Relaxed surfaces of SeS4Mg5 (C2/m)

Miller indices refer to the conventional cell with roughly a = 12.3 Å, b = 3.7 Å, c = 9.1 Å, beta = 119.5°. A slab's termination, or an adsorbate's site, needn't be the most stable one. Unless it was free, the lattice is the bulk crystal's, which may come from another functional.

A (31-2) slab (20 Mg, 16 S and 4 Se atoms), relaxed in r2SCAN:
40
Lattice="8.3132 0 0 0.0005 8.3167 0 0 0 22.3196" pbc="T T F"
Se 5.832 7.492 6.981
S 2.475 0.849 7.172
S 7.49 2.516 7.194
S 4.147 4.13 7.173
S 0.838 5.809 7.157
Mg 3.273 6.633 7.293
Mg 0.056 0.036 7.36
Mg 4.969 1.712 7.366
Mg 1.661 3.326 7.381
Mg 6.653 4.931 7.36
Mg 0.781 5.805 9.725
Mg 2.477 0.881 9.78
Mg 7.485 2.502 9.792
Mg 4.171 4.11 9.783
Mg 5.875 7.503 9.777
S 8.301 0.013 9.871
S 4.997 1.666 9.883
S 1.663 3.318 9.89
S 6.647 4.99 9.872
Se 3.34 6.659 9.886
S 2.498 0.846 12.43
S 7.476 2.498 12.437
S 4.173 4.151 12.448
Se 0.821 5.821 12.434
S 5.827 7.491 12.448
Mg 8.302 0.053 12.536
Mg 4.989 1.662 12.528
Mg 1.684 3.283 12.539
Mg 6.599 4.977 12.543
Mg 3.379 6.675 12.595
Mg 2.5 0.838 14.939
Mg 7.504 2.452 14.953
Mg 4.104 4.127 14.96
Mg 0.888 5.847 15.027
Mg 5.821 7.549 14.959
S 0.014 0.034 15.147
S 4.984 1.647 15.125
S 1.685 3.314 15.147
S 3.323 6.672 15.163
Se 6.642 4.989 15.339

A (101) slab (20 Mg, 16 S and 4 Se atoms), relaxed in r2SCAN:
40
Lattice="3.7173 0 0 0 18.5935 0 0 0 22.3086" pbc="T T F"
Se 1.859 1.878 7.037
S 1.859 12.99 7.12
S 1.859 16.71 7.141
S 1.859 5.624 7.196
S 1.859 9.298 7.166
Mg 0 11.157 7.349
Mg 0 14.845 7.296
Mg 0 18.523 7.332
Mg 0 3.814 7.372
Mg 0 7.455 7.387
Mg 1.859 9.286 9.736
Mg 1.859 12.934 9.747
Mg 1.859 1.887 9.776
Mg 1.859 5.597 9.802
Mg 1.859 16.804 9.762
S 0 0.023 9.858
S 0 3.737 9.892
S 0 7.432 9.884
S 0 11.148 9.855
Se 0 14.867 9.884
S 1.859 1.85 12.417
Se 1.859 9.314 12.425
S 1.859 16.75 12.425
Mg 0 3.701 12.532
S 1.859 5.565 12.45
Mg 0 7.378 12.546
S 1.859 13.034 12.453
Mg 0 18.584 12.507
Mg 0 11.247 12.561
Mg 0 14.896 12.573
Mg 1.859 1.774 14.937
Mg 1.859 16.726 14.921
Mg 1.859 5.659 14.976
Mg 1.859 9.336 15.012
Mg 1.859 13.024 14.96
S 0 14.884 15.143
S 0 18.558 15.113
S 0 7.471 15.167
S 0 11.192 15.189
Se 0 3.71 15.271

A (201) slab (30 Mg, 24 S and 6 Se atoms), relaxed in r2SCAN:
60
Lattice="7.4345 0 0 1.8586 13.2796 0 0 0 25.3665" pbc="T T F"
Se 1.859 12.875 6.771
S 5.577 9.719 7.736
Mg 3.487 11.137 7.655
Mg 7.666 11.138 7.653
S 1.859 9.295 7.892
Mg 3.715 7.661 8.391
Mg 7.432 7.665 8.389
S 5.577 5.947 8.548
S 1.851 5.85 8.583
Mg 3.706 4.152 9.142
Mg 7.435 0.54 9.189
Mg 7.443 4.149 9.165
S 1.879 2.33 9.343
S 5.559 2.367 9.327
Mg 3.718 0.634 9.936
S 3.736 12.03 10.02
S 7.415 12.041 10.018
Mg 5.576 10.251 10.317
Mg 1.86 10.211 10.511
Se 3.74 8.338 10.879
Se 7.412 8.337 10.881
Mg 1.864 6.399 11.154
Mg 5.571 6.406 11.186
S 3.721 4.666 11.596
S 7.431 4.672 11.615
Mg 1.834 2.781 11.857
Mg 5.601 2.788 11.854
S 3.72 1.004 12.383
S 7.433 1.01 12.352
Mg 3.67 12.5 12.68
Mg 7.482 12.501 12.687
S 1.86 10.712 13.014
S 5.573 10.718 12.983
Mg 3.692 8.934 13.512
Mg 7.459 8.941 13.509
S 1.862 7.05 13.751
S 5.572 7.056 13.77
Mg 3.723 5.316 14.18
Mg 7.43 5.323 14.212
Se 1.881 3.385 14.485
Se 5.553 3.384 14.488
Mg 7.433 1.511 14.856
Mg 3.717 1.471 15.049
S 3.737 12.961 15.348
S 7.416 12.972 15.346
Mg 5.576 11.088 15.43
S 3.735 9.355 16.04
S 7.414 9.392 16.023
Mg 1.85 7.573 16.202
Mg 5.587 7.57 16.225
Mg 1.858 11.182 16.177
S 3.716 5.775 16.819
S 7.442 5.872 16.784
Mg 1.861 4.057 16.978
Mg 5.578 4.061 16.976
S 7.435 2.427 17.474
S 3.716 2.003 17.631
Mg 1.627 0.584 17.713
Mg 5.807 0.584 17.712
Se 1.858 12.127 18.595
